Relaxed crystal structures

InWO (R-3m), relaxed in r2SCAN:
{"group": "R-3m", "cell": {"a": 2.9, "c": 40.76}, "sites": [["In", "6c", 0, 0, 0.2059], ["W", "6c", 0, 0, 0.3048], ["O", "6c", 0, 0, 0.3918]]}

InWO (P-3), relaxed in r2SCAN:
{"group": "P-3", "cell": {"a": 5.658, "c": 44.565}, "sites": [["W", "2d", "2/3", "1/3", 0.0269], ["W", "6g", 0.1667, 0.3333, 0.0269], ["O", "2d", "1/3", "2/3", 0.054], ["O", "6g", 0.3333, 0.1667, 0.054], ["O", "2d", "2/3", "1/3", 0.1158], ["O", "6g", 0.1669, 0.3333, 0.1158], ["W", "2d", "1/3", "2/3", 0.1428], ["W", "6g", 0.3333, 0.1665, 0.1428], ["W", "2d", "2/3", "1/3", 0.196], ["W", "6g", 0.1676, 0.3335, 0.1959], ["O", "2d", "1/3", "2/3", 0.224], ["O", "6g", 0.3339, 0.1641, 0.2244], ["In", "6g", 0.3344, 0.0128, 0.2786], ["In", "6g", 0.6655, -0.001, 0.3453], ["In", "2c", 0, 0, 0.4071], ["In", "2d", "1/3", "2/3", 0.4071], ["In", "2d", "2/3", "1/3", 0.4073], ["In", "6g", 0.3334, 0.0003, 0.4691]]}

WO (P-3m1), relaxed in r2SCAN:
{"group": "P-3m1", "cell": {"a": 2.822, "c": 7.574}, "sites": [["W", "2d", "2/3", "1/3", 0.1585], ["O", "2d", "1/3", "2/3", 0.3185]]}

InW6O6 (P-31m), relaxed in r2SCAN:
{"group": "P-31m", "cell": {"a": 4.896, "c": 9.397}, "sites": [["W", "6k", 0.3339, 0, 0.1254], ["O", "6k", 0.6678, 0, 0.258], ["In", "1b", 0, 0, 0.5]]}

InWO (P-3), relaxed in r2SCAN:
{"group": "P-3", "cell": {"a": 5.652, "c": 43.941}, "sites": [["W", "2d", "2/3", "1/3", 0.0268], ["W", "6g", 0.1674, 0.3334, 0.0267], ["O", "2d", "1/3", "2/3", 0.0551], ["O", "6g", 0.3333, 0.1646, 0.0553], ["In", "6g", 0.3279, -0.0001, 0.113], ["O", "2d", "2/3", "1/3", 0.1708], ["O", "6g", 0.1645, 0.3334, 0.1706], ["W", "2d", "1/3", "2/3", 0.1992], ["W", "6g", 0.3334, 0.1674, 0.1993], ["W", "2d", "2/3", "1/3", 0.2528], ["W", "6g", 0.1659, 0.3334, 0.2527], ["O", "2d", "1/3", "2/3", 0.281], ["O", "6g", 0.3336, 0.1692, 0.2813], ["In", "6g", 0.6721, 0.0061, 0.3391], ["In", "2c", 0, 0, 0.4055], ["In", "2d", "1/3", "2/3", 0.405], ["In", "2d", "2/3", "1/3", 0.4055], ["In", "6g", 0.3332, -0.0008, 0.4681]]}

InWO (P-3), relaxed in r2SCAN:
{"group": "P-3", "cell": {"a": 5.616, "c": 46.412}, "sites": [["W", "2d", "2/3", "1/3", 0.0264], ["W", "6g", 0.1627, 0.3337, 0.0262], ["W", "2c", 0, 0, 0.0787], ["W", "6g", 0.5019, 0.0005, 0.0786], ["O", "2d", "2/3", "1/3", 0.1065], ["O", "6g", 0.1613, 0.3325, 0.1068], ["In", "6g", 0.3198, -0.0126, 0.1553], ["O", "2d", "1/3", "2/3", 0.225], ["O", "6g", 0.3332, 0.1665, 0.225], ["W", "2d", "2/3", "1/3", 0.2515], ["W", "6g", 0.1667, 0.3334, 0.2515], ["O", "2d", "1/3", "2/3", 0.278], ["O", "6g", 0.3334, 0.1668, 0.278], ["In", "6g", 0.667, 0.0004, 0.3492], ["In", "2c", 0, 0, 0.4092], ["In", "2d", "1/3", "2/3", 0.4092], ["In", "2d", "2/3", "1/3", 0.4091], ["In", "6g", 0.3333, 0, 0.4686]]}

InWO (P-3), relaxed in r2SCAN:
{"group": "P-3", "cell": {"a": 5.583, "c": 44.385}, "sites": [["W", "2d", "2/3", "1/3", 0.028], ["W", "6g", 0.1689, 0.3354, 0.0278], ["O", "2c", 0, 0, 0.0566], ["O", "6g", 0.4971, 0, 0.0573], ["In", "6g", 0.3335, -0.0028, 0.1132], ["O", "2d", "2/3", "1/3", 0.1695], ["O", "6g", 0.1638, 0.3336, 0.169], ["W", "2d", "1/3", "2/3", 0.1983], ["W", "6g", 0.332, 0.1673, 0.1984], ["W", "2c", 0, 0, 0.2543], ["W", "6g", 0.4973, -0.0021, 0.2542], ["O", "2d", "2/3", "1/3", 0.2831], ["O", "6g", 0.1708, 0.3328, 0.2839], ["In", "6g", 0.6666, -0.0067, 0.3369], ["In", "2c", 0, 0, 0.4045], ["In", "2d", "1/3", "2/3", 0.4052], ["In", "2d", "2/3", "1/3", 0.4045], ["In", "6g", 0.3339, 0.0011, 0.4682]]}

InW4O4 (R-3m), relaxed in r2SCAN:
{"group": "R-3m", "cell": {"a": 5.657, "c": 30.664}, "sites": [["W", "6c", 0, 0, 0.297], ["W", "18h", 0.4999, 0.5001, 0.2946], ["O", "6c", 0, 0, 0.4121], ["O", "18h", 0.4956, 0.5044, 0.4128], ["In", "6c", 0, 0, 0.1927]]}

InWO (P-3), relaxed in r2SCAN:
{"group": "P-3", "cell": {"a": 5.651, "c": 43.969}, "sites": [["W", "2d", "2/3", "1/3", 0.0267], ["W", "6g", 0.1666, 0.3331, 0.0267], ["O", "2d", "1/3", "2/3", 0.0553], ["O", "6g", 0.3328, 0.1664, 0.0552], ["In", "2c", 0, 0, 0.113], ["In", "2d", "1/3", "2/3", 0.1131], ["In", "2d", "2/3", "1/3", 0.1133], ["O", "2d", "1/3", "2/3", 0.1708], ["O", "6g", 0.3328, 0.1662, 0.171], ["W", "2d", "2/3", "1/3", 0.1995], ["W", "6g", 0.1667, 0.3331, 0.1994], ["W", "2d", "1/3", "2/3", 0.253], ["W", "6g", 0.3334, 0.1661, 0.2529], ["O", "2d", "2/3", "1/3", 0.2812], ["O", "6g", 0.1691, 0.3337, 0.2815], ["In", "6g", 0.666, -0.0061, 0.3392], ["In", "2c", 0, 0, 0.4056], ["In", "2d", "1/3", "2/3", 0.4056], ["In", "2d", "2/3", "1/3", 0.4051], ["In", "6g", 0.334, 0.0008, 0.4681]]}

WO (P-3m1), relaxed in r2SCAN:
{"group": "P-3m1", "cell": {"a": 2.804, "c": 22.95}, "sites": [["W", "2d", "2/3", "1/3", 0.0533], ["W", "2c", 0, 0, 0.1601], ["O", "2d", "2/3", "1/3", 0.2136], ["O", "2d", "1/3", "2/3", 0.3327], ["W", "2d", "2/3", "1/3", 0.3861], ["O", "2d", "1/3", "2/3", 0.4396]]}

InWO (P-3), relaxed in r2SCAN+rVV10:
{"group": "P-3", "cell": {"a": 5.633, "c": 43.46}, "sites": [["W", "2d", "2/3", "1/3", 0.0269], ["W", "6g", 0.1665, 0.3331, 0.027], ["O", "2d", "1/3", "2/3", 0.056], ["O", "6g", 0.3327, 0.1664, 0.0559], ["In", "2c", 0, 0, 0.1131], ["In", "2d", "1/3", "2/3", 0.1132], ["In", "2d", "2/3", "1/3", 0.1133], ["O", "2d", "1/3", "2/3", 0.1703], ["O", "6g", 0.3327, 0.1661, 0.1704], ["W", "2d", "2/3", "1/3", 0.1995], ["W", "6g", 0.1667, 0.333, 0.1993], ["W", "2d", "1/3", "2/3", 0.2534], ["W", "6g", 0.3335, 0.1661, 0.2533], ["O", "2d", "2/3", "1/3", 0.2821], ["O", "6g", 0.1694, 0.3337, 0.2824], ["In", "6g", 0.666, -0.0061, 0.339], ["In", "2c", 0, 0, 0.4055], ["In", "2d", "1/3", "2/3", 0.4055], ["In", "2d", "2/3", "1/3", 0.405], ["In", "6g", 0.334, 0.0009, 0.4682]]}

InWO (P-1), relaxed in r2SCAN:
{"group": "P-1", "cell": {"a": 4.902, "b": 4.898, "c": 31.184, "alpha": 88.61, "beta": 87.02, "gamma": 59.96}, "sites": [["In", "2i", 0.0387, 0.0066, 0.3862], ["In", "2i", 0.1735, 0.6663, 0.9792], ["In", "2i", 0.2719, 0.3285, 0.6859], ["In", "2i", 0.3217, 0.3275, 0.5301], ["In", "2i", 0.3575, 0.3428, 0.4331], ["In", "2i", 0.3873, 0.3397, 0.3347], ["W", "2i", 0.1009, 0.3338, 0.1995], ["W", "2i", 0.1269, 0.0014, 0.1243], ["W", "2i", 0.2087, 0.3273, 0.8758], ["W", "2i", 0.2333, 0.9979, 0.8005], ["W", "2i", 0.4319, 0.6685, 0.1995], ["W", "2i", 0.4555, 0.3372, 0.1243], ["O", "2i", 0.0867, 0.0019, 0.239], ["O", "2i", 0.1313, 0.336, 0.0835], ["O", "2i", 0.195, 0.9899, 0.9165], ["O", "2i", 0.2476, 0.3304, 0.7593], ["O", "2i", 0.4192, 0.3357, 0.2391], ["O", "2i", 0.4791, 0.6624, 0.0835]]}

InWO (P-1), relaxed in r2SCAN+rVV10:
{"group": "P-1", "cell": {"a": 4.891, "b": 4.891, "c": 30.491, "alpha": 86.94, "beta": 88.48, "gamma": 60.01}, "sites": [["In", "2i", 0.0001, 0.0377, 0.3865], ["In", "2i", 0.3333, 0.8333, 1], ["In", "2i", 0.3333, 0.2723, 0.6831], ["In", "2i", 0.3332, 0.3228, 0.5319], ["In", "2i", 0.3334, 0.3554, 0.4333], ["In", "2i", 0.3333, 0.3891, 0.3327], ["W", "2i", 0.0004, 0.4325, 0.2005], ["W", "2i", 0.0003, 0.126, 0.1236], ["W", "2i", 0.3323, 0.2087, 0.8766], ["W", "2i", 0.3336, 0.8986, 0.7994], ["W", "2i", 0.3315, 0.7674, 0.2006], ["W", "2i", 0.3329, 0.4587, 0.1235], ["O", "2i", -0.0005, 0.0868, 0.2411], ["O", "2i", 0.0001, 0.4723, 0.0831], ["O", "2i", 0.3332, 0.861, 0.9177], ["O", "2i", 0.3339, 0.2468, 0.7576], ["O", "2i", 0.333, 0.4201, 0.2413], ["O", "2i", 0.3336, 0.8058, 0.0823]]}
